Relaxed structures: P-3m1 SrMg2As2(10-11) on P4/nmm PbBrF(001)

4 cells of SrMg2As2(10-11) on 8 of PbBrF(001), with [11-2-3] along [100]; the film is strained by −1.6% and −3.2% in the plane and +1.1% along its normal. The learned potential PET-MAD placed the film on the substrate, for up to three pairs of terminations. DFT then relaxed up to 6 Å on each side of the interface, with the rest of the substrate held and the rest of the film rigid, and the same atoms of each slab alone.

The interface (48 As, 48 Br, 48 F, 48 Mg, 48 Pb and 24 Sr atoms), relaxed in r2SCAN+rVV10:
264
Lattice="-8.3485 0 0 -4.1742 -16.697 0 0 0 56" pbc="T T F"
Br -10.431 -16.692 7.036
Br -6.257 -16.692 7.036
Br -10.431 -12.517 7.036
Br -6.257 -12.517 7.036
Br -10.431 -8.343 7.036
Br -6.257 -8.343 7.036
Br -6.257 -4.169 7.036
Br -2.083 -4.169 7.036
Pb -8.353 -14.616 8.312
Pb -4.179 -14.616 8.312
Pb -8.353 -10.442 8.312
Pb -4.179 -10.442 8.312
Pb -8.353 -6.267 8.312
Pb -4.179 -6.267 8.312
Pb -8.353 -2.093 8.312
Pb -4.179 -2.093 8.312
F -12.52 -16.694 9.776
F -8.346 -16.694 9.776
F -10.431 -14.608 9.773
F -6.256 -14.608 9.773
F -8.346 -12.52 9.776
F -4.172 -12.52 9.776
F -10.431 -10.434 9.773
F -6.256 -10.434 9.773
F -8.346 -8.345 9.776
F -4.172 -8.345 9.776
F -6.256 -6.259 9.773
F -2.082 -6.259 9.773
F -8.346 -4.171 9.776
F -4.172 -4.171 9.776
F -6.257 -2.085 9.773
F -2.082 -2.085 9.773
Pb -10.435 -12.521 11.232
Pb -6.261 -12.521 11.232
Pb -6.261 -8.347 11.232
Pb -2.087 -8.347 11.232
Pb -6.261 -4.173 11.232
Pb -2.087 -4.173 11.232
Pb -6.261 0.001 11.232
Pb -2.087 0.001 11.232
Br -8.348 -14.61 12.444
Br -4.174 -14.61 12.444
Br -8.348 -10.436 12.444
Br -4.174 -10.436 12.444
Br -8.348 -6.261 12.444
Br -4.174 -6.261 12.444
Br -8.348 -2.087 12.444
Br -4.174 -2.087 12.444
Br -10.436 -12.523 14.704
Br -6.261 -12.523 14.704
Br -6.261 -8.348 14.704
Br -2.087 -8.348 14.704
Br -6.261 -4.174 14.704
Br -2.087 -4.174 14.704
Br -6.261 0 14.704
Br -2.087 0 14.704
Pb -8.348 -14.61 15.896
Pb -4.174 -14.61 15.896
Pb -8.348 -10.436 15.896
Pb -4.174 -10.436 15.896
Pb -8.348 -6.261 15.896
Pb -4.174 -6.261 15.896
Pb -8.348 -2.087 15.896
Pb -4.174 -2.087 15.896
F -10.436 -14.61 17.349
F -6.261 -14.61 17.349
F -8.348 -12.523 17.349
F -4.174 -12.523 17.349
F -10.436 -10.436 17.349
F -6.261 -10.436 17.349
F -8.348 -8.348 17.349
F -4.174 -8.348 17.349
F -6.261 -6.261 17.349
F -2.087 -6.261 17.349
F -8.348 -4.174 17.349
F -4.174 -4.174 17.349
F -6.261 -2.087 17.349
F -2.087 -2.087 17.349
F -4.174 0 17.349
F 0 0 17.349
Pb -10.436 -12.523 18.801
Pb -6.261 -12.523 18.801
Pb -6.261 -8.348 18.801
Pb -2.087 -8.348 18.801
Pb -6.261 -4.174 18.801
Pb -2.087 -4.174 18.801
Pb -6.261 0 18.801
Pb -2.087 0 18.801
Br -8.348 -14.61 19.993
Br -4.174 -14.61 19.993
Br -8.348 -10.436 19.993
Br -4.174 -10.436 19.993
Br -8.348 -6.261 19.993
Br -4.174 -6.261 19.993
Br -8.348 -2.087 19.993
Br -4.174 -2.087 19.993
Br -10.436 -12.523 22.254
Br -6.261 -12.523 22.254
Br -6.261 -8.348 22.254
Br -2.087 -8.348 22.254
Br -6.261 -4.174 22.254
Br -2.087 -4.174 22.254
Br -6.261 0 22.254
Br -2.087 0 22.254
Pb -4.168 -2.044 23.335
Pb -8.352 -6.293 23.392
Pb -4.195 -6.297 23.35
Pb -8.342 -2.065 23.361
Pb -8.285 -14.536 23.528
Pb -4.191 -14.543 23.529
Pb -8.306 -10.48 23.549
Pb -4.218 -10.501 23.531
F -6.252 -2.091 24.839
F -6.215 -14.756 24.884
F -8.488 -12.522 24.88
F -4.014 -12.512 24.911
F -6.245 -10.265 24.892
F -8.389 -8.318 24.923
F -4.188 -8.293 24.929
F -6.281 -6.277 24.877
F -2.142 -6.244 24.877
F -8.385 -4.186 24.858
F -4.186 -4.171 24.854
F -2.084 -2.074 24.863
F -8.31 -0.024 24.895
F -4.144 -0.027 24.886
F -10.393 -14.623 24.952
F -10.459 -10.395 24.968
Pb -6.242 -4.175 26.243
Pb -2.133 -4.145 26.216
Pb -10.417 -12.524 26.288
Pb -6.254 -8.339 26.334
Pb -2.136 -8.266 26.283
Pb -6.2 -0.088 26.251
Pb -2.037 -0.019 26.267
Br -8.379 -10.407 27.511
Br -8.455 -6.262 27.503
Br -8.307 -2.129 27.548
Br -8.25 -14.733 27.616
Br -4.21 -2.071 27.57
Br -3.928 -14.687 27.701
Pb -6.08 -12.559 27.701
Br -4.099 -10.248 27.739
Br -4.285 -6.142 27.672
Mg -7.046 -15.201 30.091
Mg -8.042 -10.801 30.121
Mg -8.909 -6.708 30.155
Mg -1.628 -2.568 30.221
As -6.204 -12.675 30.489
As -7.13 -8.482 30.733
As -0.98 -0.125 30.715
As -8.177 -4.313 30.784
Sr -11.787 -14.217 30.896
Sr -4.424 -9.933 30.92
Sr -5.444 -5.818 30.912
Sr -6.55 -1.683 30.936
As -10.216 -11.538 31.226
As -2.819 -7.349 31.224
As -9.204 -15.739 31.309
As -3.892 -3.193 31.273
Mg -8.528 -13.32 32.029
Mg -9.467 -9.1 32.082
Mg -2.139 -4.952 32.088
Mg -3.238 -0.79 32.1
Mg -5.685 -12.53 33.394
Mg -6.738 -8.356 33.362
Mg -7.774 -4.201 33.39
Mg -0.511 -0.03 33.355
As -3.935 -14.301 34.11
As -4.968 -10.134 34.123
As -7.062 -1.773 34.145
As -5.999 -5.962 34.157
Sr -9.607 -15.835 34.427
Sr -10.64 -11.637 34.401
Sr -3.323 -7.463 34.404
Sr -4.375 -3.306 34.416
As -7.937 -13.154 34.609
As -8.994 -8.992 34.682
As -1.692 -4.815 34.7
As -2.746 -0.635 34.7
Mg -6.182 -14.924 35.427
Mg -7.226 -10.75 35.427
Mg -8.27 -6.575 35.427
Mg -0.965 -2.401 35.427
Mg -11.85 -14.181 36.806
Mg -4.545 -10.006 36.806
Mg -5.589 -5.832 36.806
Mg -6.633 -1.658 36.806
As -10.086 -15.944 37.59
As -11.129 -11.77 37.59
As -3.824 -7.595 37.59
As -4.868 -3.421 37.59
Sr -8.454 -13.292 37.826
Sr -9.497 -9.118 37.826
Sr -2.192 -4.944 37.826
Sr -3.236 -0.769 37.826
As -5.778 -14.811 38.066
As -6.821 -10.637 38.066
As -7.865 -6.463 38.066
As -8.908 -2.288 38.066
Mg -12.364 -16.572 38.853
Mg -5.059 -12.398 38.853
Mg -6.102 -8.224 38.853
Mg -7.146 -4.05 38.853
Mg -9.683 -15.829 40.232
Mg -10.727 -11.655 40.232
Mg -3.422 -7.48 40.232
Mg -4.465 -3.306 40.232
As -8.962 -13.418 41.016
As -10.006 -9.244 41.016
As -2.701 -5.069 41.016
As -3.744 -0.895 41.016
Sr -6.286 -14.94 41.251
Sr -7.33 -10.766 41.251
Sr -8.373 -6.592 41.251
Sr -1.068 -2.418 41.251
As -11.959 -16.459 41.492
As -4.654 -12.285 41.492
As -5.697 -8.111 41.492
As -6.741 -3.937 41.492
Mg -11.24 -14.046 42.278
Mg -3.935 -9.872 42.278
Mg -4.979 -5.698 42.278
Mg -6.022 -1.524 42.278
Mg -8.559 -13.303 43.657
Mg -9.603 -9.129 43.657
Mg -2.298 -4.954 43.657
Mg -3.342 -0.78 43.657
As -6.782 -15.066 44.39
As -7.826 -10.892 44.39
As -8.869 -6.718 44.39
As -1.564 -2.544 44.39
Sr -12.456 -16.584 44.656
Sr -5.151 -12.41 44.656
Sr -6.194 -8.236 44.656
Sr -7.238 -4.061 44.656
As -10.818 -13.921 44.943
As -3.513 -9.746 44.943
As -4.557 -5.572 44.943
As -5.601 -1.398 44.943
Mg -9.032 -15.677 45.715
Mg -10.075 -11.502 45.715
Mg -2.77 -7.328 45.715
Mg -3.814 -3.154 45.715
Mg -6.293 -14.93 46.995
Mg -7.337 -10.756 46.995
Mg -8.38 -6.581 46.995
Mg -1.075 -2.407 46.995
As -5.614 -12.529 47.842
As -6.657 -8.355 47.842
As -7.701 -4.181 47.842
As -0.396 -0.007 47.842
Sr -11.341 -14.057 48.108
Sr -4.036 -9.883 48.108
Sr -5.08 -5.709 48.108
Sr -6.123 -1.534 48.108
As -8.629 -15.552 48.375
As -9.672 -11.377 48.375
As -2.367 -7.203 48.375
As -3.411 -3.029 48.375
Mg -7.883 -13.135 48.852
Mg -8.926 -8.961 48.852
Mg -1.621 -4.787 48.852
Mg -2.665 -0.612 48.852

The strained slab of P-3m1 SrMg2As2(10-11) alone (48 As, 48 Mg and 24 Sr atoms), relaxed in r2SCAN+rVV10:
120
Lattice="-8.3485 0 0 -4.1742 -16.697 0 0 0 32" pbc="T T F"
Mg -6.852 -15.051 6.691
Mg -7.895 -10.877 6.691
Mg -8.939 -6.703 6.691
Mg -1.634 -2.529 6.69
As -6.104 -12.636 7.165
As -7.148 -8.462 7.165
As -8.191 -4.288 7.165
As -0.886 -0.115 7.165
Sr -11.743 -14.134 7.43
Sr -4.438 -9.959 7.432
Sr -5.482 -5.785 7.431
Sr -6.525 -1.611 7.432
As -9.121 -15.66 7.696
As -10.164 -11.486 7.696
As -2.859 -7.311 7.696
As -3.903 -3.137 7.696
Mg -8.443 -13.258 8.549
Mg -9.486 -9.084 8.548
Mg -2.181 -4.909 8.548
Mg -3.225 -0.735 8.548
Mg -4.659 -16.686 9.825
Mg -5.702 -12.513 9.825
Mg -6.746 -8.338 9.825
Mg -7.789 -4.164 9.825
As -3.914 -14.269 10.598
As -4.958 -10.095 10.598
As -6.001 -5.92 10.598
As -7.045 -1.746 10.598
Sr -9.582 -15.78 10.886
Sr -10.626 -11.606 10.886
Sr -3.321 -7.432 10.886
Sr -4.364 -3.257 10.885
As -7.951 -13.121 11.151
As -8.994 -8.947 11.151
As -1.689 -4.772 11.15
As -2.733 -0.598 11.15
Mg -6.175 -14.884 11.885
Mg -7.219 -10.71 11.885
Mg -8.262 -6.536 11.885
Mg -0.958 -2.362 11.885
Mg -11.843 -14.141 13.264
Mg -4.538 -9.967 13.264
Mg -5.582 -5.793 13.264
Mg -6.625 -1.618 13.264
As -10.079 -15.905 14.048
As -11.122 -11.73 14.048
As -3.817 -7.556 14.048
As -4.861 -3.382 14.048
Sr -8.446 -13.253 14.284
Sr -9.49 -9.078 14.284
Sr -2.185 -4.904 14.284
Sr -3.229 -0.73 14.284
As -5.771 -14.772 14.524
As -6.814 -10.597 14.524
As -7.858 -6.423 14.524
As -8.901 -2.249 14.524
Mg -12.357 -16.533 15.311
Mg -5.052 -12.359 15.311
Mg -6.095 -8.184 15.311
Mg -7.139 -4.01 15.311
Mg -9.676 -15.79 16.69
Mg -10.72 -11.615 16.69
Mg -3.415 -7.441 16.69
Mg -4.458 -3.267 16.69
As -8.955 -13.379 17.474
As -9.998 -9.204 17.474
As -2.694 -5.03 17.474
As -3.737 -0.856 17.474
Sr -6.279 -14.901 17.71
Sr -7.323 -10.727 17.71
Sr -8.366 -6.552 17.71
Sr -1.061 -2.378 17.71
As -11.952 -16.42 17.95
As -4.647 -12.246 17.95
As -5.69 -8.072 17.95
As -6.734 -3.897 17.95
Mg -11.233 -14.007 18.737
Mg -3.928 -9.833 18.737
Mg -4.971 -5.658 18.737
Mg -6.015 -1.484 18.737
Mg -8.552 -13.263 20.116
Mg -9.596 -9.089 20.116
Mg -2.291 -4.915 20.116
Mg -3.334 -0.741 20.116
As -6.775 -15.027 20.848
As -7.819 -10.853 20.848
As -8.862 -6.678 20.848
As -1.557 -2.504 20.848
Sr -12.449 -16.545 21.114
Sr -5.144 -12.37 21.114
Sr -6.187 -8.196 21.114
Sr -7.231 -4.022 21.114
As -10.811 -13.881 21.401
As -3.506 -9.707 21.401
As -4.55 -5.533 21.401
As -5.593 -1.359 21.401
Mg -9.025 -15.637 22.173
Mg -10.068 -11.463 22.173
Mg -2.763 -7.289 22.173
Mg -3.807 -3.115 22.173
Mg -6.286 -14.89 23.453
Mg -7.33 -10.716 23.453
Mg -8.373 -6.542 23.453
Mg -1.068 -2.368 23.453
As -4.563 -16.664 24.301
As -5.607 -12.49 24.301
As -6.65 -8.316 24.301
As -7.694 -4.141 24.301
Sr -11.334 -14.018 24.567
Sr -4.029 -9.844 24.567
Sr -5.073 -5.669 24.567
Sr -6.116 -1.495 24.567
As -8.622 -15.512 24.833
As -9.665 -11.338 24.833
As -2.36 -7.164 24.833
As -3.404 -2.99 24.833
Mg -7.875 -13.096 25.31
Mg -8.919 -8.921 25.31
Mg -1.614 -4.747 25.31
Mg -2.658 -0.573 25.31
